Relaxed structures from a DFT study of a free-standing 0.45 nm diameter [010] nanowire of Ru2Si (Pnma); 5 atoms per repeat

They can include metastable forms, forms that only their symmetry keeps from distorting, and reference structures, such as a clean host or a free molecule. Many lattices were held, and may come from another functional.

A wire (3 Ru and 2 Si atoms), relaxed in PBEsol:
5
Lattice="4.0088 0 0 0 14.9 0 0 -7.45 12.9038" pbc="T F F"
Ru 1.02 2.783 5.609
Si 1.02 5.128 5.644
Si 3.024 2.196 6.441
Ru 3.023 4.475 6.74
Ru 1.019 4.042 7.826

A wire (3 Ru and 2 Si atoms), relaxed in r2SCAN:
5
Lattice="4.0088 0 0 0 14.9 0 0 -7.45 12.9038" pbc="T F F"
Si 1.002 5.095 5.592
Ru 1.002 2.755 5.669
Si 3.007 2.161 6.437
Ru 3.007 4.467 6.726
Ru 1.002 4.147 7.835

A wire (3 Ru and 2 Si atoms, net moment 1.6 μB), relaxed in r2SCAN:
5
Lattice="4.0088 0 0 0 14.9 0 0 -7.45 12.9038" pbc="T F F"
Si 1.002 5.086 5.586
Ru 1.002 2.74 5.667
Si 3.007 2.178 6.435
Ru 3.007 4.496 6.709
Ru 1.002 4.124 7.863
